Relaxed structures: InZr on amorphous Al2O3

The learned potential PET-MAD made the oxide and the electrode by melting and quenching. DFT then relaxed the atoms toward forces of 0.1 eV/Å.

A periodic stack of oxide and electrode (Al58In25O87Zr24), relaxed in r2SCAN:
194
Lattice="10.5 0 0 0 10.5 0 0 0 27.6934" pbc="T T T"
Al 2.826 6.242 0.248
O 6.133 3.934 0.287
O 8.985 5.002 0.281
O 6.414 6.432 0.42
Al 5.659 2.219 0.452
Al 0.25 0.863 0.586
O 3.903 1.781 0.622
O 2.809 4.54 0.603
Al 3.505 0.019 0.771
O 1.668 10.214 0.854
Al 2.583 2.935 0.962
O 1.016 6.503 1.014
Al 1.114 8.322 1.088
Al 7.419 5.18 1.203
Al 5.643 7.968 1.169
O 9.738 8.616 1.346
Al 10.115 5.653 1.488
O 4.055 7.031 1.518
O 4.877 9.746 1.617
O 10.135 1.556 2.085
O 6.141 1.693 2.068
O 8.691 6.458 2.274
O 2.208 2.69 2.684
O 0.182 4.531 2.701
O 6.6 8.048 2.66
O 1.931 8.256 2.728
Al 8.466 8.381 2.747
O 8.036 10.171 2.692
Al 6.234 10.445 2.698
O 7.312 4.463 2.803
Al 0.456 2.826 3.041
Al 3.273 7.014 3.135
Al 6.471 2.977 3.271
Al 9.153 0.872 3.54
O 2.668 5.426 3.611
Al 8.138 5.861 3.914
O 7.753 2.026 4.026
Al 3.045 3.603 4.04
O 4.908 3.368 4.066
Al 1.079 8.798 4.16
O 10.247 9.957 4.218
Al 0.852 5.391 4.287
O 5.843 9.933 4.319
O 8.489 7.739 4.417
O 10.256 2.124 4.48
O 4.214 7.693 4.537
Al 6.062 8.012 4.462
O 6.527 6.165 4.726
O 9.563 5.264 4.845
O 0.955 7.145 4.904
O 1.505 3.891 5.055
O 2.167 9.579 5.273
O 3.236 2.072 5.355
Al 7.756 2.104 5.815
Al 4.791 2.774 5.867
O 6.064 1.588 6.046
Al 0.614 2.615 5.967
Al 3.403 8.475 5.959
Al 10.155 10.336 6.046
O 8.639 0.642 6.093
Al 5.954 10.262 6.126
O 7.741 3.839 6.195
Al 8.302 7.872 6.22
O 6.68 8.579 6.167
Al 2.775 0.584 6.28
Al 6.59 5.235 6.258
O 0.982 0.952 6.537
O 5.064 4.405 6.547
O 4.243 9.92 6.504
Al 9.264 4.905 6.597
Al 0.776 7.367 6.723
O 9.935 8.632 6.662
O 7.986 6.238 6.89
O 10.227 3.477 7.186
O 2.445 7.664 7.189
O 0.108 5.916 7.356
In 3.926 4.308 8.447
In 3.759 1.431 8.809
In 6.84 0.511 9.045
Zr 0.492 4.608 9.038
In 2.549 7.045 9.533
In 8.898 2.495 10.041
In 5.582 6.035 10.244
In 8.566 5.683 10.442
In 9.309 9.27 10.398
In 1.514 1.837 10.632
In 5.692 2.909 10.707
In 6.039 8.987 10.905
Zr 2.89 4.573 11.132
In 1.815 9.473 11.055
Zr 0.524 6.866 11.767
Zr 4.138 0.7 11.861
Zr 0.1 3.754 12.241
Zr 7.72 0.894 12.327
Zr 3.766 7.591 12.336
In 7.678 3.774 12.81
Zr 6.809 6.621 12.857
Zr 0.264 0.484 13.075
In 8.937 8.668 13.166
Zr 4.845 4.269 13.361
Zr 5.907 9.382 13.905
Zr 2.498 2.393 14.077
In 2.2 5.535 14.095
In 9.572 5.695 14.238
Zr 3.01 9.864 14.371
Zr 5.587 1.702 14.62
Zr 9.46 2.666 14.987
Zr 8.378 0.073 15.346
Zr 0.665 8.054 15.286
Zr 4.615 7.101 15.532
Zr 7.676 7.57 15.64
Zr 7.016 4.63 15.684
In 0.722 0.486 16.22
Zr 4.333 4.106 16.533
In 3.533 1.334 16.914
In 1.307 3.428 16.87
Zr 5.811 9.791 17.004
In 7.116 2.036 17.25
Zr 9.679 5.726 17.187
In 2.23 6.151 17.255
In 2.929 9.004 17.291
In 9.39 8.712 17.74
Zr 6.76 7.146 18.394
In 7.355 4.377 18.74
In 7.282 10.348 19.393
O 6.422 7.404 20.533
O 3.354 8.518 20.484
O 0.177 2.507 20.608
Al 6.02 4.779 21.048
O 1.783 5.156 20.995
O 0.549 9.867 21.031
O 8.726 10.466 20.968
Al 10.184 0.964 21.135
Al 4.732 7.699 21.138
O 5.657 3.121 21.315
O 4.543 5.844 21.416
O 9.538 7.239 21.359
Al 2.078 9.139 21.454
Al 0.923 3.679 21.584
Al 0.563 6.316 21.578
Al 7.743 7.005 21.682
Al 9.489 9.055 21.863
Al 3.337 4.771 22.207
O 1.61 7.568 22.262
O 2.353 3.231 22.488
O 7.124 5.527 22.466
O 5.052 8.896 22.477
O 6.821 0.74 22.684
O 0.012 4.936 22.687
O 7.834 8.485 22.659
Al 5.731 2.264 22.825
O 2.361 10.164 22.913
O 9.998 1.29 22.955
Al 6.575 9.569 23.209
Al 8.27 1.409 23.515
O 4.542 3.763 23.477
O 10.216 9.275 23.494
O 4.363 1.201 23.573
Al 4.04 9.869 23.637
O 7.305 2.944 23.694
O 3.036 5.721 23.768
Al 0.84 0.22 23.869
Al 3.153 2.459 23.881
Al 2.218 7.237 23.873
Al 7.208 4.669 24.049
Al 10.391 5.342 24.376
O 1.624 1.668 24.642
O 3.227 8.46 24.624
O 0.643 6.923 24.684
O 5.656 9.659 24.747
O 8.253 0.414 24.936
Al 4.102 4.839 24.935
O 8.7 5.153 24.931
Al 10.285 8.496 25.063
O 5.948 5.018 25.282
O 3.134 3.417 25.493
O 1.042 9.721 25.53
O 0.4 4.236 25.695
Al 1.519 2.878 25.932
Al 2.58 9.083 26.132
O 9.168 8.101 26.264
Al 9.236 4.267 26.408
Al 5.751 9.997 26.444
Al 8.148 1.167 26.458
O 3.984 5.907 26.503
O 8.701 2.722 26.619
O 3.96 9.997 26.81
O 6.383 1.108 26.956
Al 5.582 5.354 26.992
O 2.258 7.937 27.375
O 9.266 0.215 27.496
O 1.247 2.235 27.587
O 6.776 8.998 27.597
Al 8.658 9.02 27.59

A periodic stack of oxide and electrode (Al58In25O87Zr24), relaxed in r2SCAN:
194
Lattice="10.5 0 0 0 10.5 0 0 0 27.5309" pbc="T T T"
O 4.232 5.327 0.037
O 4.912 2.396 0.129
O 7.095 4.143 0.269
O 10.446 7.378 0.279
O 6.154 10.314 0.326
Al 5.415 4.098 0.535
Al 6.083 8.593 0.47
O 0.675 1.656 0.689
Al 0.884 3.419 0.906
O 7.79 8.11 0.907
Al 2.731 5.321 1.037
Al 5.966 1.278 1.156
O 4.615 8.267 1.345
O 0.747 9.573 1.262
Al 8.187 3.59 1.483
O 7.647 1.832 1.678
O 2.522 3.641 1.651
O 9.938 3.903 1.79
O 1.921 6.549 2.022
Al 0.56 7.821 2.003
Al 1.053 0.595 2.114
O 5.097 4.135 2.322
O 4.989 1.472 2.662
Al 3.705 2.866 2.725
O 9.54 6.865 2.729
Al 7.943 7.737 2.743
O 6.329 6.889 2.79
Al 8.36 0.737 2.885
O 2.549 1.083 2.856
O 7.895 4.609 2.888
Al 4.759 7.777 2.99
O 10.127 0.783 3.12
O 7.783 9.56 3.138
Al 6.262 5.159 3.222
Al 9.683 5.095 3.385
Al 3.971 0.374 3.631
O 1.132 8.164 3.747
O 3.855 6.496 3.826
Al 1.993 6.501 3.903
O 0.941 4.987 4.012
O 4.542 9.253 4.024
O 3.221 3.444 4.326
O 8.092 1.378 4.482
O 7.823 7.649 4.756
Al 10.11 0.968 4.933
O 6.317 5.241 4.963
Al 7.783 9.382 4.964
O 0.069 2.636 5.223
O 9.058 4.95 5.181
Al 0.381 8.872 5.237
O 4.008 0.962 5.298
Al 1.558 3.657 5.258
O 1.196 0.015 5.437
O 9.392 9.873 5.394
Al 7.807 6.129 5.588
Al 4.107 6.303 5.666
O 2.341 6.479 5.733
Al 4.06 2.834 5.799
Al 4.859 9.33 5.91
O 6.518 10.236 5.926
Al 7.152 1.519 5.951
O 5.841 2.704 6.149
O 10.378 7.487 6.12
O 5.091 7.629 6.141
Al 2.526 0.671 6.433
Al 9.6 3.679 6.396
O 2.463 2.5 6.495
O 4.318 4.688 6.483
Al 6.05 4.44 6.562
O 0.758 4.507 6.763
Al 0.922 6.301 6.776
O 8.434 2.353 6.854
O 3.466 9.685 7.021
O 7.294 5.542 7.205
Zr 2.584 9.48 8.93
In 1.695 1.671 9.05
In 8.9 2.37 9.144
Zr 8.133 5.588 9.123
In 0.368 7.407 9.121
Zr 0.625 4.555 9.219
In 3.813 4.819 9.65
In 7.467 8.586 10.13
In 6.234 3.215 10.164
In 10.171 9.877 10.245
In 4.944 9.778 10.814
Zr 2.56 6.977 11.106
Zr 3.68 2.246 11.351
Zr 6.09 6.191 11.484
Zr 0.226 1.854 11.56
In 8.662 4.129 11.688
Zr 7.62 0.864 11.763
Zr 9.55 7.078 11.769
Zr 2.261 9.935 12.202
In 1.082 4.589 12.437
In 3.829 4.758 13.226
In 4.272 8.029 13.349
In 7.276 8.638 13.327
Zr 6.435 3.252 13.492
Zr 10.038 10.035 13.475
In 4.802 0.575 13.785
Zr 2.064 1.993 13.976
Zr 1.099 7.361 13.988
In 9.204 5.498 14.299
Zr 9.664 2.521 14.478
Zr 6.308 6.021 14.614
Zr 7.443 0.795 15.191
Zr 2.459 9.517 15.532
Zr 1.151 4.541 15.719
In 3.48 6.464 15.659
Zr 8.813 7.97 15.919
Zr 4.525 3.451 16.022
Zr 5.73 8.672 16.038
Zr 7.744 4.022 16.35
In 10.254 0.043 16.491
In 1.794 2.02 17.056
In 4.403 0.529 17.261
In 0.904 7.239 17.302
In 5.752 5.957 17.665
In 7.765 10.042 18.012
In 6.442 2.235 18.163
Zr 9.415 2.378 18.203
In 2.833 4.84 18.19
In 3.662 8.098 18.168
O 9.284 2.791 20.416
O 3.625 7.704 20.476
O 2.102 4.924 20.619
O 5.542 10.115 20.65
Al 7.862 3.674 20.909
Al 2.356 6.596 20.914
O 0.733 7.475 21.003
O 6.305 2.647 21.181
O 8.133 5.561 21.17
O 1.221 2.152 21.285
Al 4.34 9.083 21.297
O 2.751 10.026 21.332
Al 6.444 0.817 21.475
Al 9.452 6.833 21.497
O 10.464 10.383 21.486
Al 9.995 1.678 21.63
Al 1.196 9.151 21.551
O 3.591 2.611 21.726
Al 2.067 3.631 21.719
O 8.54 8.238 21.782
O 8.172 0.786 21.863
Al 2.542 1.151 21.939
Al 5.071 3.447 22.156
O 5.23 5.244 22.188
Al 8.962 9.788 22.296
Al 6.994 5.519 22.594
O 2.698 6.544 22.73
O 7.655 3.874 22.893
O 4.732 8.45 22.956
O 5.674 0.584 23.106
O 10.072 6.292 23.088
O 10.099 2.398 23.327
Al 4.481 6.636 23.268
O 1.168 8.755 23.296
O 2.042 3.785 23.539
Al 1.197 7.015 23.545
O 1.938 0.859 23.587
O 6.515 6.62 23.855
O 5.004 3.227 23.976
O 9.439 10.026 24.002
Al 8.675 3.073 24.143
Al 5.127 9.684 24.349
Al 5.887 1.742 24.415
Al 1.231 2.315 24.425
Al 0.732 10.158 24.396
Al 3.481 4.01 24.638
Al 9.606 5.952 24.808
O 7.639 1.702 24.877
O 4.033 5.736 24.858
O 6.889 9.353 24.922
O 9.196 4.35 25.171
O 0.794 6.433 25.171
Al 7.006 7.592 25.21
Al 8.291 0 25.265
O 4.829 0.752 25.387
O 4.092 8.635 25.447
O 0.411 1.191 25.547
O 2.789 2.767 25.701
O 8.671 7.256 25.689
O 1.152 9.306 25.914
Al 4.279 6.769 26.363
Al 2.79 9.085 26.545
Al 3.748 1.506 26.564
O 5.96 7.355 26.614
O 9.193 9.974 26.741
Al 1.117 6.538 26.858
O 2.684 7.321 27.022
Al 0.556 0.179 27.057
O 2.783 0.214 27.212
Al 9.055 8.241 27.216
O 1.344 4.894 27.448

A periodic stack of oxide and electrode (Al58In25O87Zr24), relaxed in r2SCAN:
194
Lattice="10.5 0 0 0 10.5 0 0 0 28.4039" pbc="T T T"
O 7.949 9.647 0.03
Al 3.671 1.327 0.142
O 4.575 2.86 0.114
O 5.585 7.603 0.23
Al 2.02 5.592 0.316
O 5.026 0.025 0.449
Al 9.227 5.425 0.379
Al 4.362 8.894 0.545
Al 6.216 3.247 0.632
O 8.639 3.708 0.618
Al 9.631 9.654 0.846
Al 6.72 0.067 0.912
O 7.127 1.76 0.872
O 0.37 5.194 0.888
O 8.183 6.605 0.953
O 9.801 0.885 1.069
O 2.267 7.174 1.117
Al 6.534 6.513 1.346
O 1.069 9.513 1.254
O 5.751 4.862 1.437
Al 1.167 1.039 1.532
Al 8.818 2.236 1.695
O 2.548 4.607 1.879
O 3.029 1.443 1.965
O 3.948 8.966 2.269
O 0.346 2.654 2.393
Al 0.851 4.365 2.427
Al 4.211 4.794 2.407
O 9.399 8.935 2.507
O 6.715 9.8 2.548
Al 2.937 7.567 2.703
O 6.622 7.206 2.928
Al 0.604 9.22 2.979
O 8.016 2.294 3.215
O 4.146 6.375 3.178
O 0.951 0.374 3.327
Al 7.831 8.516 3.269
Al 5.114 9.763 3.447
Al 3.674 2.083 3.477
O 4.617 3.626 3.65
O 1.577 7.981 3.742
O 5.082 1.012 3.838
O 0.099 4.892 3.848
Al 0.692 1.934 4.048
Al 6.844 1.602 4.282
Al 5.466 7.027 4.254
O 2.253 2.704 4.428
O 5.015 8.605 4.698
O 8.143 7.961 4.84
O 7.585 0.322 5.158
Al 5.205 4.033 5.38
O 5.903 5.723 5.363
O 2.312 5.832 5.367
O 10.297 1.618 5.461
O 6.542 2.884 5.507
Al 10.234 5.182 5.503
Al 1.583 7.385 5.516
Al 2.368 4.135 5.722
O 8.579 4.811 6.023
O 10.398 6.904 5.991
Al 8.949 0.638 6.099
Al 9.029 8.035 6.287
O 1.903 8.842 6.345
O 3.882 3.723 6.394
O 0.721 3.936 6.432
Al 7.218 5.886 6.59
Al 7.739 3.356 6.726
O 9.695 9.633 6.697
Al 0.121 2.416 7.149
O 8.795 2.079 7.265
O 7.794 7.338 7.395
Al 0.922 9.75 7.395
O 6.739 4.498 7.621
O 1.009 1.001 7.707
In 4.016 6.543 9.055
Zr 6.943 7.865 9.394
Zr 6.389 4.872 9.649
Zr 1.389 0.817 9.836
In 0.599 8.498 9.846
Zr 3.756 9.505 9.764
In 0.564 3.607 9.993
In 9.417 6.062 10.118
Zr 3.566 3.373 10.175
In 6.076 1.442 10.33
Zr 1.843 6.13 11.039
Zr 8.654 10.167 11.048
Zr 8.392 3.254 11.374
Zr 5.707 9.291 11.925
Zr 4.319 6.596 12.075
Zr 3.622 1.145 12.247
Zr 7.396 6.384 12.278
Zr 5.616 3.842 12.425
Zr 2.334 9.211 12.43
Zr 0.175 1.763 12.643
In 10.139 8.048 12.776
In 10.141 5.107 13.017
Zr 7.263 1.212 13.18
In 2.58 3.92 13.182
In 7.697 8.936 14.048
Zr 2.09 6.765 14.367
Zr 7.781 3.993 14.586
Zr 5.724 6.674 14.637
In 5.086 2.226 14.878
Zr 4.356 9.589 14.864
Zr 2.255 1.518 15.309
In 9.568 1.321 15.354
In 0.964 9.304 15.406
Zr 0.552 4.025 15.533
Zr 9.14 6.701 15.605
Zr 3.752 4.629 15.977
In 6.899 0.715 16.572
In 6.762 8.447 16.87
In 6.492 5.339 17.138
In 3.913 7.449 17.118
In 1.219 6.154 17.368
In 9.368 9.56 17.538
In 3.215 10.307 17.717
In 9.058 4.496 17.828
In 4.913 2.224 17.9
In 2.113 3.11 17.966
In 10.078 1.817 18.267
In 1.29 8.592 18.847
In 4.372 4.96 19.099
O 9.083 5.511 19.934
O 0.47 8.047 20.915
Al 9.668 4.24 21.003
Al 9.729 6.796 20.959
O 0.028 2.706 21.285
O 2.788 3.991 21.666
O 8.514 0.421 21.793
Al 4.543 4.892 21.807
O 0.22 5.455 21.761
O 8.418 7.697 21.833
O 6.227 5.833 21.946
Al 1.702 2.631 21.997
O 1.961 0.945 22.083
O 8.323 3.6 22.069
Al 9.16 1.941 22.184
Al 1.098 8.415 22.492
Al 8.682 9.375 22.495
Al 1.808 5.298 22.616
O 3.474 6.095 22.631
O 2.717 9.018 22.773
Al 7.076 4.591 22.854
Al 6.927 7.218 22.899
O 5.573 3.68 23.089
Al 3.063 0.305 23.223
O 10.311 9.338 23.301
O 1.29 3.613 23.544
O 1.32 6.933 23.522
Al 3.573 7.608 23.542
O 5.335 7.847 23.505
O 7.417 9.033 23.692
O 9.542 1.939 23.918
O 3.512 1.999 23.851
O 7.677 5.894 24.045
O 4.3 10.168 24.349
Al 5.193 2.446 24.354
Al 5.839 9.306 24.421
O 6.647 1.481 24.746
Al 2.683 3.401 24.824
Al 10.433 3.263 24.856
O 10.146 5.053 24.978
Al 10.443 9.353 25.049
Al 8.349 1.313 25.132
O 2.405 5.217 25.159
Al 0.907 6.327 25.204
O 3.242 7.81 25.312
O 10.054 7.611 25.417
Al 8.764 6.236 25.478
O 4.344 3.417 25.616
O 1.419 10.116 25.65
O 1.363 2.586 25.787
O 8.987 10.19 25.755
Al 3.668 9.529 26.042
O 9.016 2.625 26.151
O 5.49 8.992 26.176
Al 3.266 6.285 26.318
O 5.078 6.018 26.397
O 7.676 7.498 26.399
Al 1.835 1.091 26.568
O 3.566 0.742 26.736
Al 5.979 7.433 26.842
Al 8.632 8.863 26.963
Al 4.78 4.219 27.098
O 8.872 5.308 27.057
O 1.544 6.721 27.111
Al 8.251 3.69 27.236
O 6.535 3.851 27.381
O 3.32 5.056 27.715
O 3.102 8.872 27.725
O 10.192 8.67 27.847
Al 1.467 8.271 28.235
O 1.777 1.363 28.297
